Relaxed surfaces of OsSiS (Pmn21)

Miller indices refer to the conventional cell with roughly a = 2.9 Å, b = 5.1 Å, c = 5.9 Å. A slab's termination, or an adsorbate's site, needn't be the most stable one. Unless it was free, the lattice is the bulk crystal's, which may come from another functional.

A (011) slab (8 Os, 8 S and 8 Si atoms), relaxed in r2SCAN with the first 10 atoms held:
24
Lattice="2.9478 0 0 0 7.932 0 0 0 29.7822" pbc="T T F"
S 0 5.454 12.12
Os 1.474 7.065 12.922
Os 0 3.193 13.029
Si 0 0.952 13.722
S 1.474 3.766 14.736
Si 1.474 6.071 15.047
S 0 0.943 16.048
Os 1.474 2.554 16.85
Os 0 6.613 16.958
Si 0 4.372 17.65
Si 1.474 6.02 7.86
S 0 2.033 8.161
Os 1.474 3.665 8.989
Os 0 7.65 9.054
Si 0 5.401 9.878
S 1.474 0.334 10.757
Si 1.474 2.643 11.094
S 1.474 7.195 18.685
Si 1.474 1.615 19.016
S 0 4.389 19.882
Os 1.474 5.998 20.681
Os 0 2.188 20.92
Si 0 7.845 21.402
S 1.474 3.368 22.345

A (010) slab (6 Os, 6 S and 6 Si atoms), relaxed in r2SCAN:
18
Lattice="2.9478 0 0 0 5.9819 0 0 0 30.8706" pbc="T T F"
S 0 3.419 7.212
Os 1.474 2.764 8.84
Si 1.474 0.829 9.98
Si 0 3.626 10.519
Os 0 5.734 11.563
S 0 2.113 12.401
S 1.474 5.08 13.251
Os 1.474 2.78 14.067
Si 1.474 0.637 15.012
Si 0 3.628 15.858
Os 0 5.77 16.804
S 0 2.089 17.62
S 1.474 5.104 18.469
Os 1.474 2.744 19.308
Si 1.474 0.635 20.351
Si 0 3.82 20.891
Os 0 5.755 22.031
S 1.474 0.428 23.659

A (110) slab (10 Os, 10 S and 10 Si atoms), relaxed in r2SCAN:
30
Lattice="5.9853 0 0 0 5.9819 0 0 0 25.5074" pbc="T T F"
S 3.433 0.672 7.024
Si 0.353 2.119 7.538
Os 4.17 2.919 7.731
Os 1.269 0.045 7.753
S 1.973 3.713 7.885
Si 4.966 5.144 7.959
S 1.932 0.781 9.746
Si 4.891 2.231 9.818
Os 2.586 3.088 10.116
Os 5.738 0.06 10.261
S 0.448 3.786 10.635
Si 3.458 5.233 10.575
S 0.479 0.774 12.334
Si 3.428 2.238 12.314
Os 1.167 3.086 12.724
Os 4.27 0.095 12.783
S 4.958 3.765 13.173
Si 2.01 5.229 13.193
S 4.989 0.795 14.872
Si 1.979 2.242 14.933
Os 5.685 3.051 15.246
Os 2.851 0.097 15.392
Si 0.546 5.222 15.689
S 3.506 3.772 15.762
Si 0.471 2.153 17.548
S 3.464 0.722 17.622
Os 4.168 3.036 17.754
Os 1.267 5.91 17.777
Si 5.084 5.11 17.97
S 2.005 3.663 18.483

A (112) slab (12 Os, 12 S and 12 Si atoms), relaxed in r2SCAN with the first 14 atoms held:
36
Lattice="5.9853 0 0 2.9037 7.881 0 0 0 26.358" pbc="T T F"
S 7.876 6.676 11.085
Si 4.902 4.402 11.379
Si 4.891 7.779 12.036
Os 2.612 4.786 12.232
Os 4.277 0.799 12.285
S 6.45 1.624 12.381
S 6.424 5.006 13.032
Si 3.45 2.732 13.326
Si 3.439 6.109 13.983
Os 1.16 3.115 14.179
Os 5.729 7.01 14.232
S 7.902 7.834 14.328
S 4.972 3.336 14.979
Si 1.998 1.061 15.273
S 3.786 1.737 7.027
Si 4.792 3.337 8.271
S 3.263 4.984 8.267
Os 2.774 0.309 8.452
Os 7.101 4.123 8.534
S 0.659 0.492 9.062
Si 6.334 6.107 9.439
Si 3.495 1.594 10.13
Os 4.058 6.454 10.295
Os 5.74 2.472 10.363
S 1.92 3.334 10.442
Si 2.062 4.4 15.922
Os 5.695 1.449 16.116
Os 4.34 5.339 16.191
S 6.485 6.155 16.282
S 3.43 1.6 16.987
Si 3.344 7.228 17.018
Si 6.526 2.873 17.746
Os 7.265 7.533 17.873
Os 2.713 3.646 18.025
S 4.95 4.296 18.417
Si 7.794 5.536 18.794
